Relaxed point defects in HgCd4S5 (R3m)

Each is one defect in a periodic cell, named by the atoms that it adds and removes. Nearby atoms may have rearranged, and its site needn't be the most stable one. Unless it was free, the lattice is the bulk crystal's, which may come from another functional.

S in place of one Hg atom (Cd28Hg6S36, charge +1, atomic moments summing to 0.7 μB), relaxed in r2SCAN:
70
Lattice="-8.3297 -7.2137 0 2.0824 -10.8206 0 0 -2.4046 16.9828" pbc="T T T"
Hg -4.238 -14.625 0.056
Hg -2.172 -10.962 0.119
Hg -4.203 -7.111 0.061
Hg -2.374 -3.658 0.111
Hg -5.794 -10.945 0.17
Hg 0.033 -6.733 0.237
S -6.242 -18.03 2.578
S -4.179 -14.406 2.577
S -6.266 -10.804 2.595
S -2.078 -10.844 2.611
S -4.154 -7.204 2.583
S 0.019 -7.241 2.638
S -2.086 -3.596 2.594
Cd -6.199 -15.706 3.448
Cd -6.282 -8.356 3.416
Cd -2.11 -8.434 3.414
Cd -4.187 -4.8 3.429
Cd -0.018 -4.819 3.445
Cd -4.179 -12.027 3.462
Cd 0.072 -11.987 3.45
S -2.065 -8.427 5.943
S -6.251 -15.615 5.982
S -4.174 -12.015 5.976
S -0.013 -12.03 5.983
S -6.224 -8.414 5.957
S -4.173 -4.81 5.956
S 0.002 -4.784 5.962
Cd -4.173 -16.836 6.798
Cd -6.257 -13.218 6.806
Cd -2.096 -13.231 6.791
Cd -4.149 -9.609 6.802
Cd 0.008 -9.627 6.811
Cd -2.081 -6.02 6.75
Cd 0.014 -2.375 6.792
S -4.152 -16.822 9.339
S -6.24 -13.208 9.346
S -2.095 -13.201 9.329
S -4.142 -9.612 9.341
S -2.059 -6.021 9.288
S 0.022 -2.389 9.334
S 0.015 -9.613 9.357
Cd -2.085 -3.61 10.045
Cd -4.142 -7.201 10.127
Cd -6.225 -18.026 10.167
Cd -4.161 -14.421 10.151
Cd -6.227 -10.805 10.156
Cd -2.068 -10.81 10.181
Cd 0.013 -7.206 10.153
S -2.108 -3.619 12.594
S -6.204 -18.021 12.726
S -4.148 -14.421 12.705
S -6.203 -10.783 12.711
S -2.052 -10.809 12.746
S -4.104 -7.197 12.672
S 0.029 -7.171 12.717
Cd 0.047 -12.058 13.385
Cd 0.007 -4.734 13.376
Cd -6.232 -15.61 13.496
Cd -2.067 -15.633 13.508
Cd -4.148 -12.033 13.514
Cd -6.167 -8.37 13.54
Cd -2.041 -8.393 13.509
S 0.055 -12.388 15.999
S -6.217 -8.461 16.044
S -0.311 -4.629 15.988
S -2.223 -15.664 16.054
S -6.22 -15.598 16.07
S -4.063 -11.943 16.075
S -2.05 -8.401 16.074
S 1.663 -13.508 16.591

S in place of one Cd atom (Cd27Hg7S36, charge +1, atomic moments summing to 0.7 μB), relaxed in r2SCAN:
70
Lattice="-8.3297 -7.2137 0 2.0824 -10.8206 0 0 -2.4046 16.9828" pbc="T T T"
Hg -3.871 -14.625 0.01
Hg 2.007 -10.819 0.029
Hg -0.261 -7.353 0.031
Hg -4.093 -7.296 0.024
Hg -2.134 -10.976 0.109
Hg -6.246 -10.319 0.124
Hg -2.06 -3.641 0.054
S -4.193 -14.406 2.505
S 0.022 -7.18 2.527
S -6.237 -18.041 2.569
S -6.253 -10.815 2.565
S -2.075 -10.796 2.61
S -4.16 -7.211 2.567
S -2.115 -3.589 2.576
Cd -6.249 -15.637 3.391
Cd -4.154 -12.019 3.399
Cd 0.012 -12.01 3.435
Cd -2.063 -8.376 3.423
Cd -4.205 -4.802 3.406
Cd -0.035 -4.783 3.407
Cd -6.236 -8.399 3.457
S -6.248 -15.602 5.924
S -4.174 -11.998 5.924
S -2.065 -8.389 5.949
S -4.182 -4.786 5.933
S -0.003 -4.767 5.938
S 0.01 -11.995 5.963
S -6.244 -8.387 5.978
Cd -4.176 -16.797 6.808
Cd -6.254 -13.202 6.771
Cd -2.088 -13.199 6.761
Cd -4.149 -9.599 6.78
Cd 0.014 -9.593 6.805
Cd -2.088 -5.979 6.772
Cd 0.003 -2.376 6.824
S -6.25 -13.177 9.298
S -2.078 -13.173 9.295
S -4.151 -9.576 9.318
S -2.098 -5.958 9.304
S -4.164 -16.768 9.352
S 0.001 -9.553 9.351
S 0.005 -2.322 9.379
Cd -6.246 -17.938 10.141
Cd -6.23 -10.786 10.129
Cd -2.074 -10.79 10.149
Cd -4.164 -7.178 10.146
Cd -2.095 -3.561 10.134
Cd -4.163 -14.345 10.18
Cd -0.008 -7.129 10.175
S -4.158 -14.366 12.678
S -6.252 -10.794 12.681
S -2.112 -10.743 12.701
S -4.183 -7.159 12.697
S 0.006 -7.173 12.677
S -2.042 -3.581 12.683
S -6.273 -18.159 12.882
Cd -2.108 -15.544 13.432
Cd -4.181 -12.019 13.469
Cd -2.049 -8.315 13.465
Cd 0.022 -4.83 13.487
Cd -0.207 -12.085 13.602
Cd -6.095 -8.476 13.615
S -6.234 -16.215 13.775
S -6.239 -16.196 15.756
S -2.033 -15.662 16.012
S -2.115 -8.396 16.039
S -4.105 -12.084 16.051
S -0.088 -12.116 16.123
S -6.233 -8.558 16.133
S -0.038 -4.812 16.056

Hg in place of one S atom (Cd28Hg8S34, charge -2), relaxed in r2SCAN:
70
Lattice="-8.3297 -7.2137 0 2.0824 -10.8206 0 0 -2.4046 16.9828" pbc="T T T"
Hg -6.135 -11.603 0.142
Hg -0.072 -5.953 0.352
S -6.242 -18.001 2.492
S -4.172 -7.21 2.514
S -2.026 -3.596 2.548
S -2.095 -10.832 2.574
S -4.122 -14.428 2.668
S -0.04 -7.215 2.736
S -6.214 -10.776 2.767
Cd 0.033 -12 3.31
Cd -4.111 -4.815 3.315
Cd -6.23 -15.619 3.35
Cd -2.138 -8.434 3.377
Cd -6.26 -8.349 3.371
Cd -4.155 -12.043 3.469
Cd 0.037 -4.788 3.488
S 0.025 -12.008 5.904
S -4.118 -4.794 5.92
S -6.244 -15.631 5.952
S -4.131 -12.025 6.042
S -6.233 -8.379 5.961
S -2.12 -8.429 5.965
S 0.004 -4.828 6.038
Cd -4.128 -16.786 6.732
Cd -0.014 -9.608 6.735
Cd 0.019 -2.398 6.719
Cd -6.224 -13.242 6.797
Cd -2.023 -13.23 6.778
Cd -4.189 -9.615 6.82
Cd -2.095 -6.033 6.791
S -4.129 -16.807 9.284
S -2.018 -13.208 9.335
S -0.007 -9.616 9.294
S -2.105 -6.015 9.337
S 0.03 -2.492 9.258
S -6.228 -13.231 9.357
S -4.155 -9.625 9.371
Cd -6.221 -18.099 9.944
Cd -4.108 -14.406 10.139
Cd -0.014 -7.207 10.141
Cd -6.229 -10.83 10.238
Cd -2.064 -10.814 10.229
Cd -4.178 -7.219 10.209
Cd -2.044 -3.62 10.212
S -6.202 -18.208 12.442
S -4.1 -14.419 12.68
S -4.134 -7.226 12.726
S -0.014 -7.187 12.676
S -2.019 -3.619 12.734
S -6.205 -10.804 12.762
S -2.069 -10.846 12.764
Cd -6.208 -15.707 13.125
Cd -2.022 -15.652 13.595
Cd 0.051 -12.029 13.626
Cd -4.157 -12.037 13.68
Cd -6.231 -8.379 13.664
Cd -2.039 -8.436 13.665
Cd 0.057 -4.805 13.68
Hg -6.773 -16.886 15.455
S -1.981 -15.504 16.091
S -2.393 -8.379 16.141
S -4.37 -12.201 16.194
S 0.011 -11.881 16.164
S -6.309 -8.166 16.173
S 0.247 -4.855 16.181
Hg -4.456 -9.752 16.839
Hg -0.013 -2.439 16.759
Hg -2.081 -13.078 16.935
Hg -2.009 -5.866 16.862
Hg -4.397 -16.202 16.97

Hg in place of one S atom (Cd28Hg8S34, charge -4), relaxed in r2SCAN:
70
Lattice="-8.3297 -7.2137 0 2.0824 -10.8206 0 0 -2.4046 16.9828" pbc="T T T"
Hg -3.964 -7.034 0.101
Hg -5.474 -12.719 0.821
S -0.011 -7.194 2.548
S -6.274 -17.944 2.602
S -2.113 -10.821 2.586
S -2.05 -3.593 2.61
S -4.145 -7.176 2.695
S -4.124 -14.401 2.826
S -6.246 -10.752 2.899
Cd -0.007 -11.999 3.312
Cd -2.02 -8.415 3.34
Cd -6.277 -15.533 3.406
Cd -6.29 -8.335 3.373
Cd -4.12 -4.761 3.43
Cd 0.012 -4.846 3.398
Cd -4.136 -11.979 3.577
S 0.009 -12.028 5.928
S -6.278 -15.64 6.015
S -6.268 -8.371 6.005
S -2.112 -8.435 5.966
S -4.156 -4.818 6.038
S -0.036 -4.837 6.018
S -4.145 -12.015 6.15
Cd -4.181 -16.807 6.824
Cd -6.271 -13.236 6.799
Cd -2.03 -13.238 6.817
Cd -4.201 -9.578 6.823
Cd -0.036 -9.64 6.772
Cd -2.097 -6.053 6.826
Cd -0.001 -2.421 6.761
S -6.259 -13.264 9.347
S -0.024 -9.64 9.313
S -0.016 -2.457 9.315
S -4.184 -16.853 9.368
S -2.033 -13.216 9.356
S -4.185 -9.621 9.375
S -2.123 -6.03 9.368
Cd -6.284 -18.087 10.173
Cd -4.13 -14.426 10.175
Cd -6.264 -10.863 10.203
Cd -2.091 -10.818 10.235
Cd -0.03 -7.243 10.193
Cd -4.192 -7.228 10.27
Cd -2.078 -3.637 10.267
S -6.318 -18.102 12.656
S -4.103 -14.407 12.652
S -6.275 -10.889 12.704
S -2.082 -10.822 12.736
S -0.07 -7.256 12.676
S -4.208 -7.26 12.776
S -2.096 -3.664 12.776
Cd -6.321 -8.497 13.623
Cd -2.126 -15.655 13.697
Cd -6.263 -15.626 13.745
Cd -0.02 -12.069 13.688
Cd -4.151 -12.035 13.681
Cd -2.112 -8.433 13.696
Cd -0.015 -4.882 13.715
Hg -6.253 -13.55 15.589
Hg -4.737 -16.956 15.657
S -6.224 -8.725 16.137
S -2.218 -15.859 16.212
S -0.249 -12.02 16.176
S -4.098 -11.82 16.186
S -1.902 -8.388 16.187
S -0.01 -4.673 16.233
Hg 0.672 -9.331 16.35
Hg -2.286 -13.448 16.819
Hg 1.877 -13.057 16.902
Hg -2.065 -5.949 16.874

Hg in place of one S atom (Cd28Hg8S34, charge -1, atomic moments summing to 0.6 μB), loosely relaxed in r2SCAN:
70
Lattice="-8.3297 -7.2137 0 2.0824 -10.8206 0 0 -2.4046 16.9828" pbc="T T T"
Hg -6.245 -11.437 0.039
Hg -4.12 -13.915 0.099
Hg 0.065 -5.989 0.24
S -6.246 -17.972 2.501
S -2.049 -3.573 2.535
S -2.083 -10.78 2.569
S -4.176 -7.19 2.562
S -0.03 -7.163 2.64
S -4.144 -14.363 2.663
S -6.233 -10.742 2.69
Cd 0.027 -11.98 3.326
Cd -4.122 -4.78 3.344
Cd -6.265 -15.588 3.351
Cd -2.1 -8.38 3.394
Cd -6.276 -8.339 3.403
Cd -4.169 -11.946 3.463
Cd 0.03 -4.757 3.467
S -6.245 -15.618 5.934
S 0.015 -11.995 5.903
S -4.138 -4.784 5.923
S -4.148 -12.009 6.018
S -6.241 -8.376 5.971
S -2.104 -8.411 5.963
S -0.008 -4.81 6.011
Cd -4.143 -16.786 6.75
Cd 0.005 -2.388 6.733
Cd -6.241 -13.229 6.791
Cd -2.041 -13.211 6.769
Cd -4.18 -9.6 6.814
Cd -0.005 -9.599 6.755
Cd -2.098 -6.015 6.795
S -4.142 -16.823 9.3
S -6.252 -13.248 9.348
S -2.046 -13.214 9.323
S -0.014 -9.622 9.312
S -2.107 -6.025 9.342
S 0.016 -2.484 9.271
S -4.165 -9.631 9.365
Cd -6.235 -18.099 9.981
Cd -4.13 -14.417 10.126
Cd -6.239 -10.845 10.205
Cd -2.079 -10.826 10.219
Cd -4.179 -7.23 10.206
Cd -0.026 -7.22 10.17
Cd -2.067 -3.622 10.183
S -6.238 -18.215 12.495
S -4.146 -14.447 12.677
S -6.243 -10.847 12.74
S -4.157 -7.251 12.74
S -0.041 -7.228 12.722
S -2.069 -3.636 12.714
S -2.108 -10.869 12.763
Cd -6.25 -15.73 13.137
Cd -2.07 -15.671 13.558
Cd -4.197 -12.066 13.646
Cd 0 -12.064 13.609
Cd -6.243 -8.442 13.638
Cd 0.006 -4.813 13.644
Cd -2.085 -8.471 13.666
Hg -6.348 -16.984 15.562
S -1.963 -15.401 16.067
S 0.073 -11.762 16.128
S 0.09 -4.827 16.148
S -4.336 -12.274 16.177
S -2.289 -8.477 16.178
S -6.223 -8.316 16.16
Hg -0.019 -2.427 16.828
Hg -2.096 -5.974 16.884
Hg -1.98 -12.949 16.973
Hg -4.392 -9.843 16.96

Hg in place of one S atom (Cd28Hg8S34, charge -3, atomic moments summing to 0.7 μB), relaxed in r2SCAN:
70
Lattice="-8.3297 -7.2137 0 2.0824 -10.8206 0 0 -2.4046 16.9828" pbc="T T T"
Hg -4.169 -7.354 0.05
Hg -5.689 -13.029 1.007
S -6.232 -17.971 2.592
S -2.068 -10.807 2.574
S -4.132 -7.223 2.647
S 0.011 -7.212 2.566
S -2.013 -3.614 2.595
S -6.199 -10.779 2.781
S -4.087 -14.402 2.91
Cd 0.025 -12.014 3.309
Cd -6.255 -15.57 3.441
Cd -6.257 -8.376 3.401
Cd -2.007 -8.41 3.384
Cd -4.076 -4.815 3.407
Cd 0.063 -4.85 3.414
Cd -4.097 -11.95 3.586
S 0.014 -12.03 5.912
S -6.274 -15.645 6.034
S -6.253 -8.38 6
S -2.101 -8.433 5.984
S -4.129 -4.827 6.012
S -0.012 -4.822 6.009
S -4.135 -11.995 6.146
Cd -4.157 -16.802 6.805
Cd -6.253 -13.232 6.798
Cd -2.03 -13.246 6.799
Cd -0.029 -9.651 6.789
Cd -2.071 -6.044 6.828
Cd 0.004 -2.409 6.767
Cd -4.188 -9.57 6.86
S -2.052 -13.211 9.345
S -0.036 -9.641 9.334
S -0.009 -2.434 9.319
S -4.179 -16.836 9.352
S -6.273 -13.239 9.35
S -4.187 -9.609 9.409
S -2.118 -6.018 9.37
Cd -6.272 -18.062 10.156
Cd -4.152 -14.414 10.153
Cd -6.27 -10.846 10.218
Cd -2.101 -10.827 10.245
Cd -0.032 -7.236 10.183
Cd -2.082 -3.615 10.224
Cd -4.194 -7.203 10.261
S -4.148 -14.4 12.643
S -6.296 -18.091 12.655
S -0.021 -14.442 12.742
S -6.29 -10.868 12.739
S -0.074 -7.249 12.68
S -2.102 -10.825 12.765
S -4.22 -7.214 12.776
Cd -4.176 -12.045 13.646
Cd -6.312 -8.472 13.637
Cd -6.265 -15.661 13.67
Cd -2.123 -15.605 13.662
Cd -0.01 -12.049 13.65
Cd -2.138 -8.412 13.661
Cd -0.051 -4.862 13.662
Hg -4.607 -16.682 15.662
Hg -6.478 -13.755 15.738
S -2.089 -15.62 16.187
S -4.256 -12.13 16.165
S -0.002 -11.855 16.16
S -6.187 -8.501 16.159
S -2.133 -8.486 16.175
S -0.097 -4.731 16.191
Hg 0.471 -9.169 16.301
Hg -2.057 -13.194 16.864
Hg 2.055 -13.144 16.921
Hg -2.146 -6.078 16.929

Cd in place of one S atom (Cd29Hg7S34, charge +4), loosely relaxed in r2SCAN:
70
Lattice="-8.3297 -7.2137 0 2.0824 -10.8206 0 0 -2.4046 16.9828" pbc="T T T"
Hg -0.639 -7.544 0.011
Hg -2.069 -10.89 0.104
Hg 1.929 -10.793 0.134
Hg -1.952 -3.582 0.106
Cd -6.239 -13.229 1.658
S -4.156 -7.219 2.426
S -4.199 -14.418 2.463
S -6.244 -10.87 2.49
S 0.038 -7.175 2.501
S -6.229 -18.142 2.604
S -2.005 -10.754 2.59
S -2.188 -3.571 2.587
Cd -0.007 -12.026 3.536
Cd -2.21 -8.408 3.506
Cd -6.157 -8.307 3.501
Cd -4.123 -4.935 3.486
Cd -6.247 -15.832 3.556
Cd -3.966 -11.97 3.554
Cd -0.172 -4.675 3.563
S -4.218 -4.807 5.949
S -6.244 -15.63 5.999
S -4.17 -12.014 5.996
S -0.003 -12.018 6.012
S -6.23 -8.447 5.96
S -2.056 -8.378 5.964
S -0.005 -4.814 6.003
Cd -4.176 -16.872 6.847
Cd -6.246 -13.228 6.831
Cd -2.082 -13.231 6.823
Cd -4.126 -9.601 6.829
Cd -0.003 -9.618 6.845
Cd -2.126 -5.98 6.824
Cd 0 -2.401 6.825
S -6.245 -13.24 9.348
S -2.067 -13.212 9.332
S -4.157 -9.612 9.335
S -2.119 -6.001 9.332
S 0.012 -2.43 9.333
S -4.178 -16.836 9.357
S 0.009 -9.602 9.359
Cd -6.255 -18.078 10.108
Cd -4.131 -14.417 10.104
Cd -6.227 -10.834 10.115
Cd -2.076 -10.811 10.12
Cd -4.182 -7.222 10.148
Cd -0.039 -7.185 10.102
Cd -2.08 -3.605 10.126
S -6.253 -18.074 12.693
S -4.124 -14.422 12.693
S -6.239 -10.808 12.681
S -2.093 -10.822 12.684
S -4.161 -7.221 12.709
S -0.031 -7.183 12.693
S -2.081 -3.607 12.683
Cd -6.249 -15.634 12.904
Cd -2.051 -15.653 13.437
Cd -4.179 -12.013 13.414
Cd -0.034 -12.035 13.409
Cd -6.228 -8.417 13.444
Cd -2.084 -8.442 13.43
Cd 0.015 -4.772 13.412
S -1.948 -15.579 16.037
S -0.026 -12.081 16.014
S -4.041 -12.047 16.018
S -6.377 -8.509 16.046
S -2.156 -8.312 16.032
S -0.051 -4.739 16.02
Hg -4.215 -9.628 16.803
Hg -3.501 -17.207 16.886
Hg -6.225 -12.49 16.977

Cd in place of one S atom (Cd29Hg7S34, charge -2), loosely relaxed in r2SCAN:
70
Lattice="-8.3297 -7.2137 0 2.0824 -10.8206 0 0 -2.4046 16.9828" pbc="T T T"
Cd -6.199 -13.673 1.158
S -6.243 -18.045 2.533
S -2.079 -10.827 2.53
S -4.148 -7.227 2.573
S -2.077 -3.634 2.555
S 0.125 -7.215 2.673
S -4.271 -14.429 2.75
S -6.247 -10.769 2.823
Cd 0.007 -12.039 3.311
Cd -2.039 -8.425 3.299
Cd -4.179 -4.817 3.297
Cd -6.248 -8.353 3.442
Cd -4.129 -11.983 3.487
Cd -0.019 -4.801 3.486
Cd -6.26 -15.794 3.658
S 0.006 -12.022 5.908
S -2.091 -8.412 5.906
S -4.166 -4.797 5.907
S -6.237 -8.375 6.018
S -0.025 -4.809 6.043
S -4.13 -12.001 6.054
S -6.262 -15.658 6.173
Cd -6.238 -13.196 6.802
Cd -2.041 -13.24 6.794
Cd -0.075 -9.655 6.819
Cd -4.154 -9.586 6.824
Cd -2.123 -6.027 6.781
Cd 0.003 -2.385 6.775
Cd -4.104 -16.813 6.858
S -6.241 -13.197 9.35
S -2.048 -13.209 9.342
S -2.127 -5.997 9.324
S 0.009 -2.433 9.314
S -4.145 -16.816 9.389
S -4.157 -9.606 9.376
S -0.036 -9.62 9.358
Cd -6.256 -18.055 10.11
Cd -0.023 -7.181 10.131
Cd -4.148 -14.388 10.172
Cd -6.241 -10.807 10.234
Cd -2.065 -3.607 10.219
Cd -2.093 -10.826 10.264
Cd -4.165 -7.214 10.26
S -6.225 -18.163 12.61
S -0.011 -7.196 12.634
S -4.146 -14.416 12.688
S -2.049 -3.586 12.744
S -6.233 -10.826 12.76
S -2.087 -10.836 12.79
S -4.16 -7.206 12.778
Cd -6.207 -15.735 13.5
Cd -2.044 -15.601 13.622
Cd 0.012 -4.842 13.616
Cd -4.171 -12.046 13.66
Cd 0.032 -12.009 13.684
Cd -6.242 -8.429 13.681
Cd -2.07 -8.402 13.658
Hg 0.449 -8.892 15.643
Hg -4.585 -16.375 15.789
S -1.983 -15.54 16.143
S 0.025 -4.863 16.15
S -4.322 -12.225 16.174
S 0.065 -11.777 16.203
S -2.188 -8.566 16.198
S -6.256 -8.336 16.204
Hg -1.984 -13.099 16.823
Hg -0.026 -2.413 16.769
Hg -4.326 -9.776 16.904
Hg -2.141 -6.156 16.871
Hg -6.416 -13.682 16.979

Cd in place of one S atom (Cd29Hg7S34, charge -4), loosely relaxed in r2SCAN:
70
Lattice="-8.3297 -7.2137 0 2.0824 -10.8206 0 0 -2.4046 16.9828" pbc="T T T"
Hg -3.954 -7.058 0.05
Cd -5.984 -13.003 1.031
S -6.256 -17.963 2.578
S -2.108 -10.799 2.579
S 0.021 -7.167 2.637
S -2.066 -3.574 2.598
S -4.205 -14.335 2.725
S -4.158 -7.168 2.668
S -6.24 -10.845 2.759
Cd -0.004 -11.981 3.31
Cd -6.276 -8.401 3.299
Cd -2.033 -8.391 3.339
Cd -4.179 -4.729 3.342
Cd -6.268 -15.596 3.475
Cd -0.04 -4.801 3.486
Cd -4.107 -11.947 3.596
S 0.017 -12.008 5.925
S -6.252 -8.396 5.935
S -2.105 -8.419 5.966
S -4.165 -4.796 5.965
S -6.251 -15.646 6.056
S -4.139 -12.002 6.145
S -0.02 -4.808 6.065
Cd -4.138 -16.839 6.809
Cd -6.255 -13.234 6.815
Cd -2.018 -13.234 6.808
Cd -4.188 -9.562 6.836
Cd -0.034 -9.625 6.793
Cd -2.116 -6.026 6.804
Cd 0.009 -2.379 6.783
S -2.029 -13.214 9.346
S -0.016 -9.631 9.332
S -2.13 -6.024 9.348
S -0.01 -2.452 9.326
S -4.169 -16.85 9.351
S -6.248 -13.253 9.357
S -4.185 -9.617 9.38
Cd -6.263 -18.079 10.18
Cd -4.121 -14.427 10.178
Cd -6.261 -10.856 10.222
Cd -2.089 -10.818 10.234
Cd -0.032 -7.221 10.188
Cd -4.186 -7.222 10.276
Cd -2.076 -3.639 10.266
S -6.286 -18.107 12.661
S -4.117 -14.405 12.662
S -6.26 -10.88 12.726
S -2.083 -10.816 12.737
S -0.054 -7.215 12.675
S -4.198 -7.25 12.78
S -2.103 -3.662 12.777
Cd -2.134 -15.652 13.708
Cd -6.277 -15.624 13.728
Cd -0.011 -12.056 13.664
Cd -4.148 -12.036 13.695
Cd -6.304 -8.485 13.651
Cd -2.091 -8.416 13.679
Cd -0.009 -4.856 13.721
Hg -4.78 -16.809 15.793
Hg -6.158 -13.688 15.781
S -2.213 -15.896 16.228
S -0.229 -12.087 16.163
S -4.073 -11.845 16.196
Hg 0.591 -9.434 16.151
S -6.185 -8.614 16.155
S -1.898 -8.366 16.178
S 0.079 -4.679 16.223
Hg -2.267 -13.486 16.802
Hg 1.949 -13.064 16.839
Hg -2.002 -5.908 16.838

Cd in place of one S atom (Cd29Hg7S34, charge +1, atomic moments summing to 0.6 μB), relaxed in r2SCAN:
70
Lattice="-8.3297 -7.2137 0 2.0824 -10.8206 0 0 -2.4046 16.9828" pbc="T T T"
Hg -2.026 -10.855 0.032
Hg 2.047 -10.801 0.043
Hg -4.259 -7.256 0.014
Hg -0.254 -7.235 0.075
Hg -2.045 -3.659 0.058
Hg -6.263 -10.389 0.195
S -4.146 -14.448 2.539
S -6.241 -18.052 2.58
S -6.233 -10.837 2.634
S -2.073 -10.814 2.57
S -4.162 -7.233 2.563
S 0.01 -7.227 2.596
S -2.082 -3.612 2.588
Cd -6.213 -15.643 3.406
Cd -4.113 -12.071 3.408
Cd -0.001 -12.025 3.417
Cd -2.09 -8.425 3.436
Cd -4.166 -4.83 3.415
Cd -0.025 -4.824 3.427
Cd -6.238 -8.397 3.458
S -6.247 -15.631 5.945
S -4.166 -12.024 5.945
S -0.001 -12.018 5.952
S -6.246 -8.412 5.979
S -2.081 -8.415 5.966
S -4.163 -4.811 5.953
S 0.006 -4.813 5.958
Cd -4.165 -16.822 6.793
Cd -6.241 -13.232 6.786
Cd -2.082 -13.226 6.774
Cd -4.16 -9.626 6.787
Cd 0.005 -9.618 6.79
Cd -2.083 -6.008 6.786
Cd -0.007 -2.409 6.776
S -4.173 -16.826 9.339
S -6.245 -13.234 9.335
S -2.064 -13.211 9.318
S -4.16 -9.62 9.327
S 0.006 -9.611 9.34
S -2.1 -6.001 9.328
S 0.004 -2.424 9.317
Cd -6.248 -18.067 10.117
Cd -4.135 -14.413 10.12
Cd -6.237 -10.826 10.138
Cd -4.173 -7.219 10.145
Cd -0.024 -7.198 10.125
Cd -2.079 -10.814 10.153
Cd -2.08 -3.604 10.158
S -6.247 -18.088 12.695
S -4.12 -14.421 12.699
S -6.242 -10.812 12.689
S -2.091 -10.837 12.706
S -4.161 -7.215 12.692
S -0.033 -7.197 12.706
S -2.068 -3.601 12.703
Cd -6.241 -15.648 13.09
Cd -2.039 -15.654 13.542
Cd -4.187 -12.012 13.528
Cd -2.106 -8.447 13.528
Cd 0.02 -4.78 13.523
Cd -0.029 -12.034 13.553
Cd -6.211 -8.422 13.552
S -1.95 -15.607 16.07
Cd -6.318 -15.532 16.119
S -4.138 -12.087 16.083
S 0.015 -11.984 16.097
S -6.287 -8.445 16.086
S -2.216 -8.417 16.068
S -0.013 -4.792 16.079
Hg -4.042 -16.821 16.914

Cd in place of one S atom (Cd29Hg7S34, charge +3, atomic moments summing to 0.5 μB), relaxed in r2SCAN:
70
Lattice="-8.3297 -7.2137 0 2.0824 -10.8206 0 0 -2.4046 16.9828" pbc="T T T"
Hg -6.24 -10.363 0.027
Hg -0.406 -7.425 0.029
Hg -2.061 -10.83 0.063
Hg 2.01 -10.825 0.092
Hg -2.01 -3.61 0.065
Cd -6.24 -13.231 1.093
S -4.247 -14.381 2.531
S -4.167 -7.214 2.49
S -6.231 -18.1 2.59
S -6.248 -10.907 2.561
S -2.038 -10.764 2.574
S 0.074 -7.158 2.562
S -2.157 -3.591 2.573
Cd -6.25 -15.762 3.527
Cd -4.041 -11.961 3.526
Cd -0.01 -12.026 3.472
Cd -6.199 -8.388 3.462
Cd -2.128 -8.387 3.46
Cd -4.174 -4.866 3.451
Cd -0.122 -4.727 3.533
S -4.204 -4.804 5.942
S -6.248 -15.633 6.001
S -4.164 -12.014 5.999
S -0.002 -12.017 5.971
S -6.24 -8.435 5.953
S -2.069 -8.391 5.951
S -0.009 -4.811 6.004
Cd -4.17 -16.858 6.83
Cd -6.247 -13.226 6.824
Cd -2.072 -13.228 6.81
Cd -4.145 -9.599 6.82
Cd -0.012 -9.623 6.828
Cd -2.119 -5.993 6.81
Cd -0.006 -2.396 6.812
S -2.059 -13.211 9.333
S -4.161 -9.613 9.341
S -2.118 -5.998 9.333
S 0.005 -2.435 9.335
S -4.176 -16.834 9.357
S -6.245 -13.239 9.355
S 0.007 -9.607 9.357
Cd -6.253 -18.082 10.11
Cd -4.127 -14.414 10.108
Cd -6.232 -10.831 10.134
Cd -2.079 -10.812 10.137
Cd -0.04 -7.188 10.108
Cd -4.177 -7.22 10.155
Cd -2.082 -3.608 10.161
S -6.252 -18.074 12.698
S -4.124 -14.417 12.699
S -6.245 -10.803 12.694
S -2.095 -10.831 12.698
S -4.149 -7.218 12.713
S -0.032 -7.186 12.701
S -2.08 -3.606 12.714
Cd -6.247 -15.632 12.949
Cd -2.056 -15.654 13.483
Cd -4.187 -12.01 13.462
Cd -0.032 -12.029 13.467
Cd -6.218 -8.407 13.474
Cd -2.082 -8.449 13.473
Cd 0.017 -4.777 13.464
S -4.101 -12.048 16.044
S 0.016 -12.049 16.046
S -0.03 -4.786 16.046
S -2.001 -15.578 16.062
S -6.332 -8.47 16.054
S -2.135 -8.367 16.053
Hg -4.212 -9.636 16.907
Hg -3.687 -17.091 16.977

Cd in place of one S atom (Cd29Hg7S34, charge -1, atomic moments summing to 0.6 μB), relaxed in r2SCAN:
70
Lattice="-8.3297 -7.2137 0 2.0824 -10.8206 0 0 -2.4046 16.9828" pbc="T T T"
Cd -6.072 -13.59 1.193
S -6.23 -18.035 2.532
S -2.056 -10.798 2.52
S -2.072 -3.619 2.529
S -4.124 -7.236 2.55
S 0.14 -7.2 2.607
S -6.239 -10.806 2.723
S -4.251 -14.408 2.752
Cd 0.015 -12.031 3.327
Cd -2.005 -8.406 3.336
Cd -4.146 -4.828 3.304
Cd -6.232 -8.367 3.41
Cd -4.088 -11.951 3.505
Cd -0.032 -4.813 3.479
Cd -6.275 -15.77 3.655
S 0.004 -12.016 5.908
S -2.078 -8.405 5.92
S -4.152 -4.808 5.898
S -4.141 -12.002 6.05
S -6.232 -8.396 5.974
S -0.016 -4.8 6.022
S -6.259 -15.66 6.159
Cd -4.101 -16.833 6.828
Cd -6.249 -13.204 6.816
Cd -2.046 -13.244 6.78
Cd -0.065 -9.651 6.844
Cd -4.149 -9.584 6.823
Cd -2.102 -6.02 6.808
Cd 0.001 -2.376 6.774
S -2.051 -13.23 9.326
S 0.014 -2.427 9.312
S -4.143 -16.836 9.36
S -6.254 -13.219 9.364
S -4.154 -9.617 9.37
S -0.032 -9.632 9.383
S -2.081 -6.022 9.356
Cd -6.246 -18.057 10.125
Cd -4.149 -14.414 10.151
Cd -2.099 -10.853 10.245
Cd -6.241 -10.818 10.212
Cd -4.158 -7.217 10.228
Cd 0.005 -7.22 10.216
Cd -2.061 -3.612 10.193
S -6.245 -18.151 12.641
S -4.17 -14.442 12.67
S -6.242 -10.85 12.748
S -2.046 -3.606 12.726
S -2.103 -10.863 12.781
S 0.006 -7.256 12.761
S -4.185 -7.199 12.753
Cd -6.23 -15.754 13.557
Cd -2.055 -15.592 13.588
Cd -4.186 -12.083 13.63
Cd 0.013 -12.041 13.65
Cd -6.247 -8.458 13.646
Cd -2.138 -8.438 13.61
Cd 0.009 -4.841 13.617
Hg -4.576 -16.426 15.707
Hg 0.394 -8.858 16.02
S -2.034 -15.48 16.122
S -2.211 -8.535 16.147
S -4.331 -12.283 16.16
S 0.095 -11.71 16.166
S -6.186 -8.339 16.176
S -0.065 -4.793 16.155
Hg -6.223 -20.359 16.833
Hg -1.944 -13.037 16.846
Hg -4.334 -9.87 16.927
Hg -2.24 -6.126 16.874
Hg -6.547 -13.569 16.969
